Relaxed structures from a DFT study of the Σ13 (320)[001] symmetric tilt grain boundary in fcc Cu

They can include metastable forms and reference structures, such as a clean host or a free molecule. Learned potentials proposed many of the starting structures, and made any amorphous part.

One form of the boundary (Cu50), relaxed in r2SCAN:
{"group": "Cmcm", "cell": {"a": 3.576, "b": 12.892, "c": 25.242}, "sites": [["Cu", "4a", 0, 0, 0], ["Cu", "4c", 0, 0.3059, 0.25], ["Cu", "4c", 0, 0.4866, 0.75], ["Cu", "8f", 0, 0.0399, 0.5988], ["Cu", "8f", 0, 0.0781, 0.6996], ["Cu", "8f", 0, 0.1178, 0.2051], ["Cu", "8f", 0, 0.1563, 0.1137], ["Cu", "8f", 0, 0.1931, 0.0179], ["Cu", "8f", 0, 0.2299, 0.5803], ["Cu", "8f", 0, 0.2662, 0.6812], ["Cu", "8f", 0, 0.3444, 0.1424], ["Cu", "8f", 0, 0.3837, 0.0416], ["Cu", "8f", 0, 0.4226, 0.5565], ["Cu", "8f", 0, 0.4618, 0.6529]]}

One form of the boundary (Cu98), relaxed in r2SCAN:
98
Lattice="3.5757 0 0 0 12.8922 0 0 0 24.774" pbc="T T T"
Cu 0 5.073 0.157
Cu 1.788 11.492 0.227
Cu 1.788 1.138 0.476
Cu 0 7.542 0.717
Cu 1.788 3.618 1.056
Cu 0 9.995 1.297
Cu 0 12.499 1.576
Cu 1.788 6.054 1.686
Cu 0 2.154 1.899
Cu 1.788 8.535 2.29
Cu 0 4.565 2.68
Cu 1.788 10.987 2.726
Cu 1.788 0.624 2.893
Cu 0 7.075 3.153
Cu 1.788 3.126 3.597
Cu 0 9.514 3.866
Cu 0 12.019 4.057
Cu 0 1.646 4.214
Cu 1.788 5.529 4.153
Cu 1.788 8.099 4.883
Cu 1.788 0.262 5.32
Cu 1.788 10.579 5.296
Cu 0 3.96 5.377
Cu 0 6.567 5.457
Cu 0 1.49 6.479
Cu 0 9.174 6.59
Cu 0 11.837 6.558
Cu 1.788 5.403 6.651
Cu 1.788 2.96 7.098
Cu 0 6.844 7.735
Cu 1.788 0.401 7.755
Cu 1.788 10.73 7.854
Cu 0 4.363 8.08
Cu 1.788 8.321 8.376
Cu 0 1.932 8.783
Cu 0 12.254 9.047
Cu 1.788 5.843 9.134
Cu 0 9.751 9.318
Cu 1.788 3.397 9.657
Cu 0 7.341 10.085
Cu 1.788 0.893 10.166
Cu 1.788 11.242 10.391
Cu 0 4.859 10.62
Cu 1.788 8.796 10.933
Cu 0 2.406 11.198
Cu 0 12.767 11.506
Cu 1.788 6.343 11.595
Cu 0 10.253 11.851
Cu 1.788 3.881 12.163
Cu 0 7.819 12.544
Cu 1.788 1.4 12.614
Cu 1.788 11.754 12.863
Cu 0 5.351 13.104
Cu 1.788 9.274 13.443
Cu 0 2.898 13.684
Cu 0 0.393 13.963
Cu 1.788 6.838 14.073
Cu 0 10.739 14.286
Cu 1.788 4.357 14.677
Cu 1.788 1.905 15.113
Cu 0 8.327 15.067
Cu 1.788 12.268 15.28
Cu 0 5.817 15.54
Cu 1.788 9.767 15.984
Cu 0 3.378 16.253
Cu 0 0.873 16.444
Cu 1.788 7.363 16.54
Cu 0 11.246 16.601
Cu 1.788 4.793 17.27
Cu 1.788 2.313 17.683
Cu 1.788 12.631 17.707
Cu 0 6.326 17.844
Cu 0 8.932 17.764
Cu 0 1.055 18.945
Cu 0 11.402 18.866
Cu 0 3.719 18.977
Cu 1.788 7.489 19.038
Cu 1.788 9.932 19.485
Cu 0 6.049 20.122
Cu 1.788 12.491 20.142
Cu 1.788 2.162 20.241
Cu 0 8.529 20.466
Cu 1.788 4.571 20.763
Cu 0 10.96 21.17
Cu 0 0.638 21.434
Cu 1.788 7.049 21.521
Cu 0 3.141 21.705
Cu 1.788 9.495 22.044
Cu 0 5.551 22.472
Cu 1.788 11.999 22.553
Cu 1.788 1.65 22.778
Cu 0 8.034 23.007
Cu 1.788 4.096 23.32
Cu 0 10.486 23.585
Cu 0 0.125 23.893
Cu 1.788 6.55 23.982
Cu 0 2.639 24.238
Cu 1.788 9.011 24.55

One form of the boundary (Cu98), relaxed in r2SCAN:
98
Lattice="7.1513 0 0 1.7878 6.4461 0 0 0 24.8248" pbc="T T T"
Cu 7.161 3.718 0.129
Cu 3.565 3.71 0.155
Cu 3.582 6.178 0.571
Cu 7.143 6.203 0.608
Cu 5.368 2.252 0.982
Cu 1.784 2.25 1.09
Cu 1.785 4.704 1.645
Cu 5.364 4.663 1.672
Cu 3.532 0.756 1.988
Cu 7.194 0.757 1.993
Cu 3.545 3.231 2.683
Cu 7.182 3.22 2.687
Cu 3.588 5.701 3.069
Cu 7.137 5.679 3.061
Cu 5.354 1.744 3.294
Cu 1.8 1.794 3.646
Cu 1.792 4.276 4.2
Cu 5.36 4.087 4.28
Cu 3.578 0.302 4.384
Cu 7.15 0.352 4.384
Cu 5.355 1.602 5.559
Cu 3.251 2.761 5.559
Cu 7.47 2.77 5.559
Cu 3.589 5.4 5.559
Cu 7.14 5.386 5.559
Cu 3.578 0.302 6.734
Cu 7.15 0.352 6.734
Cu 5.36 4.087 6.838
Cu 1.792 4.276 6.919
Cu 1.8 1.794 7.472
Cu 5.354 1.744 7.825
Cu 3.588 5.701 8.05
Cu 7.137 5.679 8.057
Cu 3.545 3.231 8.435
Cu 7.182 3.22 8.431
Cu 3.532 0.756 9.131
Cu 7.194 0.757 9.125
Cu 5.364 4.663 9.446
Cu 1.785 4.704 9.473
Cu 1.784 2.25 10.028
Cu 5.368 2.252 10.137
Cu 3.582 6.178 10.547
Cu 7.143 6.203 10.51
Cu 3.565 3.71 10.963
Cu 7.161 3.718 10.99
Cu 7.169 1.246 11.568
Cu 3.559 1.257 11.577
Cu 1.771 5.2 11.963
Cu 5.38 5.189 11.953
Cu 1.778 2.728 12.541
Cu 5.374 2.736 12.567
Cu 1.796 0.243 13.021
Cu 5.357 0.268 12.983
Cu 3.571 4.194 13.394
Cu 7.155 4.196 13.503
Cu 7.154 1.742 14.058
Cu 3.575 1.783 14.085
Cu 1.745 5.689 14.406
Cu 5.408 5.69 14.4
Cu 1.757 3.226 15.1
Cu 5.394 3.215 15.096
Cu 5.352 0.745 15.481
Cu 1.802 0.767 15.474
Cu 3.585 4.702 15.706
Cu 7.139 4.652 16.058
Cu 7.148 2.17 16.612
Cu 3.579 2.359 16.692
Cu 1.789 6.094 16.797
Cu 5.362 6.144 16.796
Cu 5.351 1.046 17.972
Cu 1.799 1.06 17.972
Cu 1.47 3.676 17.972
Cu 5.688 3.685 17.972
Cu 3.584 4.844 17.972
Cu 1.789 6.094 19.146
Cu 5.362 6.144 19.147
Cu 7.148 2.17 19.331
Cu 3.579 2.359 19.251
Cu 7.139 4.652 19.885
Cu 3.585 4.702 20.237
Cu 5.352 0.745 20.462
Cu 1.802 0.767 20.47
Cu 1.757 3.226 20.843
Cu 5.394 3.215 20.847
Cu 1.745 5.689 21.537
Cu 5.408 5.69 21.543
Cu 7.154 1.742 21.885
Cu 3.575 1.783 21.858
Cu 7.155 4.196 22.441
Cu 3.571 4.194 22.549
Cu 1.796 0.243 22.922
Cu 5.357 0.268 22.96
Cu 1.778 2.728 23.402
Cu 5.374 2.736 23.376
Cu 1.771 5.2 23.98
Cu 5.38 5.189 23.99
Cu 7.169 1.246 24.376
Cu 3.559 1.257 24.366

One form of the boundary (Cu50), relaxed in r2SCAN:
{"group": "Cmcm", "cell": {"a": 3.576, "b": 12.892, "c": 25.242}, "sites": [["Cu", "4a", 0, 0, 0], ["Cu", "4c", 0, 0.3059, 0.25], ["Cu", "4c", 0, 0.4866, 0.75], ["Cu", "8f", 0, 0.0399, 0.5988], ["Cu", "8f", 0, 0.0782, 0.6997], ["Cu", "8f", 0, 0.1177, 0.2051], ["Cu", "8f", 0, 0.1563, 0.1137], ["Cu", "8f", 0, 0.1931, 0.0179], ["Cu", "8f", 0, 0.23, 0.5803], ["Cu", "8f", 0, 0.2662, 0.6812], ["Cu", "8f", 0, 0.3444, 0.1424], ["Cu", "8f", 0, 0.3837, 0.0416], ["Cu", "8f", 0, 0.4226, 0.5565], ["Cu", "8f", 0, 0.4619, 0.6529]]}

One form of the boundary (Cu100), relaxed in r2SCAN:
100
Lattice="3.5757 0 0 0 12.8922 0 0 0 25.2462" pbc="T T T"
Cu 1.788 0.758 0.115
Cu 0 7.184 0.318
Cu 0 9.702 0.825
Cu 1.788 3.239 0.923
Cu 0 12.156 1.221
Cu 1.788 5.652 1.447
Cu 0 1.754 1.5
Cu 1.788 8.242 1.698
Cu 1.788 10.72 2.364
Cu 1.788 0.338 2.555
Cu 0 4.049 2.684
Cu 0 6.73 2.75
Cu 0 9.373 3.409
Cu 0 1.461 3.765
Cu 0 11.836 3.79
Cu 1.788 5.389 3.98
Cu 1.788 7.908 4.004
Cu 1.788 2.927 4.361
Cu 1.788 0.284 5.02
Cu 1.788 10.495 5.086
Cu 0 6.784 5.215
Cu 0 4.274 5.405
Cu 0 1.796 6.071
Cu 1.788 8.2 6.27
Cu 0 12.098 6.323
Cu 1.788 5.71 6.548
Cu 0 9.685 6.846
Cu 1.788 3.256 6.944
Cu 1.788 0.738 7.451
Cu 0 7.204 7.655
Cu 1.788 11.118 7.774
Cu 0 4.711 7.978
Cu 0 2.243 8.479
Cu 1.788 8.705 8.591
Cu 0 12.619 8.838
Cu 1.788 6.205 9.06
Cu 1.788 3.721 9.449
Cu 0 10.163 9.368
Cu 1.788 1.235 9.915
Cu 0 7.709 10.101
Cu 1.788 11.63 10.292
Cu 0 5.211 10.478
Cu 0 2.725 10.944
Cu 1.788 9.175 11.025
Cu 0 0.241 11.332
Cu 1.788 6.72 11.555
Cu 0 10.633 11.801
Cu 1.788 4.203 11.914
Cu 1.788 1.735 12.415
Cu 0 8.22 12.618
Cu 1.788 12.134 12.738
Cu 0 5.708 12.941
Cu 0 3.19 13.448
Cu 1.788 9.654 13.546
Cu 0 0.737 13.844
Cu 1.788 7.24 14.07
Cu 0 11.138 14.123
Cu 1.788 4.65 14.321
Cu 1.788 2.173 14.988
Cu 1.788 12.555 15.178
Cu 0 8.843 15.307
Cu 0 6.162 15.373
Cu 0 3.519 16.032
Cu 0 1.057 16.413
Cu 0 11.431 16.388
Cu 1.788 4.985 16.628
Cu 1.788 7.503 16.603
Cu 1.788 9.965 16.984
Cu 1.788 12.609 17.643
Cu 1.788 2.397 17.709
Cu 0 6.109 17.838
Cu 0 8.619 18.028
Cu 0 11.096 18.695
Cu 0 0.794 18.946
Cu 1.788 4.692 18.893
Cu 1.788 7.183 19.171
Cu 0 3.208 19.469
Cu 1.788 9.637 19.567
Cu 1.788 12.154 20.074
Cu 0 5.688 20.278
Cu 1.788 1.774 20.397
Cu 0 8.181 20.601
Cu 0 10.649 21.102
Cu 1.788 4.187 21.215
Cu 0 0.274 21.461
Cu 1.788 6.687 21.683
Cu 0 2.729 21.991
Cu 1.788 9.171 22.072
Cu 1.788 11.657 22.538
Cu 0 5.184 22.724
Cu 1.788 1.262 22.915
Cu 0 7.681 23.101
Cu 1.788 3.717 23.648
Cu 0 10.167 23.567
Cu 0 12.651 23.956
Cu 1.788 6.173 24.178
Cu 0 2.259 24.424
Cu 1.788 8.689 24.537
Cu 1.788 11.157 25.038
Cu 0 4.672 25.241

The boundary's supercell (Cu150), relaxed in r2SCAN:
150
Lattice="5.3635 6.4461 0 -5.3635 6.4461 0 0 0 25.2424" pbc="T T T"
Cu 0 0 0.313
Cu -1.788 6.446 0.313
Cu 1.788 6.447 0.312
Cu 0 2.487 0.765
Cu -1.788 8.933 0.765
Cu 1.788 8.934 0.765
Cu -3.576 4.942 1.361
Cu 0 4.942 1.361
Cu 3.575 4.942 1.36
Cu -3.576 7.438 1.738
Cu 0 7.437 1.738
Cu 3.576 7.438 1.738
Cu -1.788 3.468 2.335
Cu 1.788 3.468 2.336
Cu 0 9.914 2.335
Cu -1.788 5.918 2.804
Cu 1.787 5.918 2.804
Cu 0 12.365 2.805
Cu -0.001 2 3.184
Cu -1.789 8.445 3.184
Cu 1.788 8.444 3.183
Cu -3.576 4.419 3.9
Cu 0 4.419 3.9
Cu 3.575 4.419 3.899
Cu -3.576 6.915 4.171
Cu 0 6.916 4.17
Cu 3.575 6.915 4.17
Cu -1.788 2.989 4.884
Cu 1.788 2.988 4.883
Cu 0 9.433 4.883
Cu -1.789 5.409 5.351
Cu 1.788 5.409 5.351
Cu -0.002 11.854 5.352
Cu -0.001 1.489 5.491
Cu -1.788 7.934 5.49
Cu 1.787 7.936 5.49
Cu 0 3.91 6.624
Cu -3.577 6.588 6.624
Cu 0 6.588 6.623
Cu 3.575 6.589 6.624
Cu -1.789 10.356 6.623
Cu 1.787 10.354 6.623
Cu -0.001 1.489 7.758
Cu -1.789 7.934 7.757
Cu 1.786 7.936 7.756
Cu -1.788 5.408 7.896
Cu 1.788 5.409 7.896
Cu -0.001 11.854 7.897
Cu -1.788 2.988 8.364
Cu 1.787 2.987 8.363
Cu 0 9.434 8.364
Cu -3.576 6.916 9.077
Cu 0 6.915 9.077
Cu 3.575 6.916 9.077
Cu -3.576 4.419 9.348
Cu 0 4.418 9.347
Cu 3.576 4.419 9.348
Cu 0 1.998 10.064
Cu -1.788 8.444 10.063
Cu 1.788 8.444 10.063
Cu -1.788 5.918 10.442
Cu 1.788 5.917 10.443
Cu 0 12.364 10.443
Cu -1.788 3.467 10.912
Cu 1.788 3.467 10.912
Cu 0 9.914 10.913
Cu -3.575 7.436 11.508
Cu 0 7.437 11.509
Cu 3.576 7.437 11.509
Cu -3.576 4.941 11.886
Cu 0 4.941 11.887
Cu 3.575 4.941 11.887
Cu 0 2.486 12.482
Cu -1.788 8.932 12.482
Cu 1.788 8.932 12.483
Cu 0 0 12.934
Cu -1.788 6.446 12.934
Cu 1.788 6.446 12.934
Cu -1.788 3.958 13.386
Cu 1.788 3.959 13.386
Cu 0 10.405 13.386
Cu -3.575 7.95 13.981
Cu 0 7.951 13.982
Cu 3.576 7.95 13.982
Cu -3.576 5.455 14.359
Cu 0 5.455 14.359
Cu 3.576 5.455 14.36
Cu 0 2.978 14.956
Cu -1.788 9.424 14.957
Cu 1.788 9.424 14.956
Cu 0 0.527 15.426
Cu -1.787 6.974 15.426
Cu 1.788 6.974 15.425
Cu -1.788 4.448 15.804
Cu 1.789 4.448 15.806
Cu 0.001 10.893 15.806
Cu -3.575 8.473 16.52
Cu 0 8.473 16.521
Cu 3.576 8.473 16.521
Cu -3.575 5.977 16.791
Cu 0 5.976 16.791
Cu 3.576 5.977 16.792
Cu 0 3.459 17.505
Cu -1.788 9.904 17.504
Cu 1.788 9.904 17.505
Cu 0.002 1.038 17.973
Cu -1.788 7.483 17.972
Cu 1.789 7.483 17.972
Cu -1.787 4.957 18.111
Cu 1.788 4.958 18.112
Cu 0.001 11.403 18.112
Cu -1.787 2.538 19.244
Cu 1.789 2.536 19.245
Cu -3.575 6.303 19.245
Cu 0 6.304 19.244
Cu 3.577 6.304 19.246
Cu 0 8.982 19.246
Cu -1.786 4.957 20.377
Cu 1.789 4.959 20.378
Cu 0.001 11.404 20.379
Cu 0.001 1.038 20.518
Cu -1.788 7.484 20.517
Cu 1.788 7.484 20.517
Cu 0 3.459 20.985
Cu -1.787 9.905 20.984
Cu 1.788 9.905 20.985
Cu -3.575 5.976 21.699
Cu 0 5.978 21.698
Cu 3.576 5.976 21.698
Cu -3.576 8.473 21.969
Cu 0 8.474 21.969
Cu 3.576 8.473 21.969
Cu -1.788 4.448 22.685
Cu 1.788 4.448 22.684
Cu 0 10.894 22.685
Cu 0 0.528 23.064
Cu -1.788 6.975 23.064
Cu 1.788 6.975 23.063
Cu 0 2.979 23.534
Cu -1.788 9.426 23.534
Cu 1.788 9.425 23.534
Cu -3.576 5.455 24.131
Cu 0 5.455 24.131
Cu 3.575 5.456 24.13
Cu -3.575 7.951 24.508
Cu 0 7.951 24.508
Cu 3.576 7.951 24.508
Cu -1.788 3.96 25.104
Cu 1.788 3.96 25.104
Cu 0 10.406 25.103

The boundary's supercell (Cu148), relaxed in r2SCAN:
148
Lattice="5.3635 6.4461 0 -5.3635 6.4461 0 0 0 25.2424" pbc="T T T"
Cu 0 0.166 0.313
Cu -1.774 6.641 0.311
Cu 1.774 6.599 0.308
Cu -0.032 2.647 0.761
Cu -1.773 9.104 0.762
Cu 1.804 9.097 0.795
Cu -3.56 5.141 1.356
Cu -0.015 5.11 1.353
Cu 3.575 5.1 1.369
Cu -3.578 7.625 1.739
Cu 0.031 7.62 1.77
Cu 3.546 7.599 1.773
Cu -1.805 3.649 2.338
Cu 1.778 3.626 2.344
Cu 0.028 10.093 2.356
Cu -1.757 6.13 2.817
Cu 1.781 6.08 2.811
Cu -0.024 12.564 2.817
Cu -0.034 2.171 3.206
Cu -1.76 8.626 3.205
Cu 1.794 8.623 3.325
Cu -3.569 4.645 3.87
Cu -0.008 4.592 3.902
Cu 3.578 4.59 3.905
Cu -3.575 7.129 4.182
Cu 0.074 7.12 4.252
Cu 3.501 7.111 4.252
Cu 1.784 3.145 4.883
Cu -1.832 3.169 4.915
Cu 0.049 9.616 4.923
Cu -1.769 5.625 5.323
Cu -0.015 12.066 5.323
Cu 1.785 5.572 5.364
Cu -0.038 1.678 5.534
Cu -1.751 8.131 5.533
Cu 1.791 8.178 5.935
Cu 1.794 10.682 6.466
Cu -0.023 4.017 6.605
Cu -3.575 6.799 6.628
Cu -1.77 10.465 6.605
Cu 0.017 6.672 6.674
Cu 3.559 6.663 6.674
Cu -0.065 1.534 7.812
Cu -1.722 7.989 7.813
Cu -2.156 2.754 7.916
Cu -1.814 5.408 7.868
Cu 1.783 5.385 7.897
Cu 0.373 9.207 7.915
Cu 0.032 11.845 7.869
Cu 1.784 2.951 8.31
Cu 0.02 6.8 9.063
Cu 3.557 6.793 9.064
Cu -3.574 6.875 9.073
Cu -0.104 4.238 9.261
Cu -3.568 4.323 9.297
Cu -1.69 10.684 9.258
Cu 1.792 8.286 9.87
Cu -0.022 1.86 10.111
Cu -1.769 8.315 10.11
Cu 1.783 5.743 10.415
Cu -1.793 5.788 10.426
Cu 0.011 12.23 10.428
Cu -1.836 3.309 10.866
Cu 1.782 3.32 10.881
Cu 0.056 9.757 10.852
Cu -3.575 7.297 11.527
Cu 0.035 7.282 11.486
Cu 3.54 7.269 11.489
Cu -3.565 4.8 11.885
Cu -0.025 4.764 11.865
Cu 3.592 4.764 11.858
Cu 1.796 8.762 12.436
Cu -0.031 2.324 12.501
Cu -1.766 8.785 12.496
Cu -1.774 6.293 12.929
Cu 1.774 6.252 12.932
Cu 0 12.726 12.934
Cu -1.804 3.796 13.416
Cu 1.773 3.788 13.384
Cu 0.032 10.245 13.382
Cu -3.575 7.792 13.99
Cu 0.015 7.782 13.974
Cu 3.56 7.752 13.977
Cu -3.546 5.293 14.394
Cu -0.031 5.273 14.391
Cu 3.578 5.267 14.36
Cu -0.028 2.799 14.977
Cu 1.805 9.243 14.96
Cu -1.778 9.266 14.965
Cu 0.024 0.328 15.438
Cu -1.781 6.812 15.432
Cu 1.757 6.762 15.438
Cu 1.76 4.266 15.826
Cu 0.034 10.721 15.827
Cu -1.794 4.269 15.946
Cu 3.569 8.247 16.491
Cu -3.578 8.302 16.526
Cu 0.008 8.3 16.523
Cu 3.575 5.764 16.803
Cu -3.501 5.782 16.874
Cu -0.074 5.772 16.873
Cu -0.049 3.276 17.544
Cu -1.784 9.748 17.504
Cu 1.832 9.723 17.536
Cu 0.015 0.826 17.944
Cu 1.769 7.268 17.944
Cu -1.785 7.32 17.985
Cu 1.751 4.761 18.154
Cu 0.038 11.214 18.155
Cu -1.791 4.714 18.556
Cu -1.794 2.21 19.088
Cu 1.77 2.428 19.226
Cu 3.575 6.093 19.25
Cu 0.023 8.875 19.226
Cu -3.559 6.23 19.295
Cu -0.017 6.22 19.295
Cu 1.722 4.903 20.434
Cu 0.065 11.359 20.434
Cu -0.032 1.048 20.491
Cu -0.373 3.685 20.537
Cu -1.783 7.507 20.518
Cu 1.814 7.485 20.489
Cu 2.156 10.138 20.537
Cu -1.784 9.941 20.932
Cu 3.574 6.017 21.694
Cu -3.557 6.1 21.685
Cu -0.02 6.092 21.684
Cu 1.69 2.208 21.879
Cu 3.568 8.569 21.918
Cu 0.104 8.655 21.882
Cu -1.792 4.606 22.492
Cu 1.769 4.578 22.732
Cu 0.022 11.032 22.732
Cu -0.011 0.663 23.049
Cu -1.783 7.149 23.036
Cu 1.793 7.104 23.047
Cu -0.056 3.135 23.473
Cu -1.782 9.572 23.502
Cu 1.836 9.583 23.487
Cu -3.54 5.623 24.11
Cu -0.035 5.61 24.107
Cu 3.575 5.596 24.148
Cu -3.592 8.128 24.479
Cu 0.025 8.128 24.486
Cu 3.565 8.093 24.506
Cu -1.796 4.13 25.058
Cu 1.766 4.107 25.117
Cu 0.031 10.568 25.122

The boundary's supercell (Cu152), relaxed in r2SCAN:
152
Lattice="5.3635 6.4461 0 -5.3635 6.4461 0 0 0 25.2424" pbc="T T T"
Cu -0.001 0.002 0.298
Cu -1.792 6.447 0.298
Cu 1.79 6.448 0.298
Cu -1.802 8.924 0.728
Cu 1.8 8.925 0.728
Cu -0.001 2.47 0.807
Cu -3.57 4.937 1.328
Cu -0.001 4.944 1.325
Cu 3.568 4.937 1.328
Cu -3.598 7.405 1.725
Cu -0.001 7.428 1.723
Cu 3.596 7.405 1.725
Cu -0.001 9.91 2.143
Cu -1.766 3.448 2.306
Cu 1.765 3.448 2.306
Cu -1.785 5.901 2.77
Cu 1.782 5.901 2.77
Cu -0.001 12.305 2.809
Cu -1.844 8.402 3.112
Cu 1.842 8.402 3.111
Cu -0.001 1.949 3.196
Cu -0.001 4.411 3.833
Cu -3.514 4.389 3.852
Cu 3.512 4.389 3.851
Cu -0.001 6.89 4.139
Cu -3.57 6.857 4.162
Cu 3.568 6.858 4.161
Cu -0.001 9.369 4.387
Cu -1.714 2.95 4.842
Cu 1.712 2.949 4.842
Cu -1.728 5.41 5.313
Cu 1.726 5.41 5.313
Cu -1.806 7.961 5.449
Cu 1.805 7.962 5.449
Cu -0.001 11.687 5.353
Cu -0.001 1.358 5.483
Cu -0.001 3.878 6.608
Cu -3.552 6.515 6.609
Cu 3.551 6.514 6.609
Cu 0 6.616 6.608
Cu 0 9.182 6.609
Cu -2.064 10.387 6.608
Cu 2.063 10.388 6.608
Cu 0 1.354 7.737
Cu -1.805 7.96 7.769
Cu 1.806 7.961 7.768
Cu -1.727 5.409 7.905
Cu 1.727 5.408 7.905
Cu 0 11.684 7.864
Cu -1.712 2.947 8.374
Cu 1.713 2.947 8.374
Cu 0.001 9.368 8.832
Cu -3.568 6.856 9.057
Cu 0.001 6.888 9.079
Cu 3.569 6.856 9.057
Cu -3.512 4.387 9.365
Cu 0 4.409 9.384
Cu 3.513 4.386 9.365
Cu 0 1.946 10.022
Cu -1.842 8.4 10.106
Cu 1.844 8.4 10.106
Cu -1.782 5.899 10.448
Cu 1.784 5.898 10.448
Cu 0 12.302 10.407
Cu -1.765 3.445 10.912
Cu 1.766 3.445 10.912
Cu 0.001 9.907 11.075
Cu -3.596 7.402 11.493
Cu 0.001 7.426 11.495
Cu 3.597 7.402 11.493
Cu -3.568 4.934 11.889
Cu 0.001 4.941 11.893
Cu 3.57 4.934 11.889
Cu 0.001 2.467 12.411
Cu -1.8 8.921 12.49
Cu 1.802 8.922 12.49
Cu -5.363 6.445 12.919
Cu -1.79 6.445 12.919
Cu 1.792 6.445 12.92
Cu -1.8 3.968 13.349
Cu 1.802 3.968 13.35
Cu 0.001 10.422 13.428
Cu 0.001 7.948 13.946
Cu -3.568 7.955 13.949
Cu 3.57 7.955 13.949
Cu -3.596 5.487 14.346
Cu 0.001 5.464 14.344
Cu 3.598 5.487 14.346
Cu 0.001 2.982 14.764
Cu -1.765 9.444 14.927
Cu 1.766 9.444 14.927
Cu 0.001 0.588 15.43
Cu -1.782 6.991 15.391
Cu 1.785 6.991 15.391
Cu -1.842 4.49 15.732
Cu 1.844 4.49 15.733
Cu 0.001 10.944 15.817
Cu -3.512 8.503 16.473
Cu 0.001 8.481 16.454
Cu 3.514 8.503 16.473
Cu -3.568 6.034 16.782
Cu 0.001 6.002 16.76
Cu 3.57 6.035 16.783
Cu 0.001 3.523 17.008
Cu -1.712 9.943 17.463
Cu 1.714 9.943 17.463
Cu -1.726 7.482 17.934
Cu 1.728 7.482 17.934
Cu 0.001 1.205 17.975
Cu -1.805 4.93 18.07
Cu 1.806 4.931 18.071
Cu 0.001 11.534 18.104
Cu -2.063 2.504 19.229
Cu 2.064 2.505 19.229
Cu 0 3.711 19.23
Cu 0 6.277 19.23
Cu -3.551 6.378 19.23
Cu 3.552 6.378 19.23
Cu 0.001 9.014 19.23
Cu -1.806 4.931 20.389
Cu 1.805 4.932 20.39
Cu 0 11.538 20.358
Cu 0 1.208 20.485
Cu -1.727 7.484 20.526
Cu 1.727 7.484 20.526
Cu -1.713 9.946 20.995
Cu 1.712 9.945 20.996
Cu -0.001 3.525 21.453
Cu -3.569 6.037 21.678
Cu -0.001 6.004 21.7
Cu 3.568 6.036 21.678
Cu -3.513 8.506 21.987
Cu 0 8.484 22.005
Cu 3.512 8.506 21.987
Cu 0 10.946 22.643
Cu -1.844 4.492 22.728
Cu 1.842 4.492 22.728
Cu 0 0.591 23.029
Cu -1.784 6.994 23.069
Cu 1.782 6.994 23.069
Cu -1.766 9.448 23.533
Cu 1.765 9.447 23.533
Cu -0.001 2.985 23.696
Cu -3.597 5.49 24.114
Cu -0.001 5.466 24.116
Cu 3.596 5.49 24.114
Cu -3.57 7.958 24.511
Cu -0.001 7.951 24.514
Cu 3.568 7.958 24.511
Cu -0.001 10.425 25.032
Cu -1.802 3.971 25.111
Cu 1.8 3.971 25.111

The cleaved cell (Cu50), relaxed in r2SCAN:
50
Lattice="3.5757 0 0 1.7878 6.4461 0 0 0 38.2424" pbc="T T F"
Cu 3.576 1.488 6.981
Cu 1.788 5.466 7.412
Cu 1.788 2.978 7.835
Cu 1.788 0.49 8.303
Cu 3.576 4.448 8.759
Cu 3.576 1.997 9.34
Cu 1.788 5.952 9.821
Cu 1.788 3.476 10.3
Cu 1.788 0.995 10.822
Cu 3.576 4.955 11.275
Cu 3.576 2.479 11.809
Cu 3.576 0.006 12.3
Cu 1.788 3.956 12.763
Cu 1.788 1.499 13.325
Cu 3.576 5.456 13.735
Cu 3.576 2.967 14.309
Cu 3.576 0.523 14.799
Cu 1.788 4.438 15.182
Cu 1.788 2.017 15.888
Cu 3.576 5.966 16.172
Cu 3.576 3.443 16.879
Cu 3.576 1.024 17.354
Cu 1.788 4.942 17.492
Cu 1.788 2.519 18.619
Cu 3.576 6.287 18.625
Cu 1.788 4.937 19.762
Cu 3.576 1.023 19.905
Cu 3.576 3.444 20.388
Cu 3.576 5.97 21.075
Cu 1.788 2.02 21.361
Cu 1.788 4.446 22.075
Cu 3.576 0.531 22.454
Cu 3.576 2.976 22.942
Cu 3.576 5.464 23.511
Cu 1.788 1.509 23.928
Cu 1.788 3.966 24.501
Cu 3.576 0.014 24.953
Cu 3.576 2.486 25.443
Cu 3.576 4.965 25.971
Cu 1.788 1.008 26.43
Cu 1.788 3.477 26.966
Cu 1.788 5.962 27.439
Cu 3.576 2.004 27.927
Cu 3.576 4.475 28.436
Cu 1.788 0.527 28.903
Cu 1.788 2.977 29.484
Cu 1.788 5.464 29.95
Cu 3.576 1.511 30.403
Cu 3.576 3.993 30.839
Cu 1.788 0.027 31.261
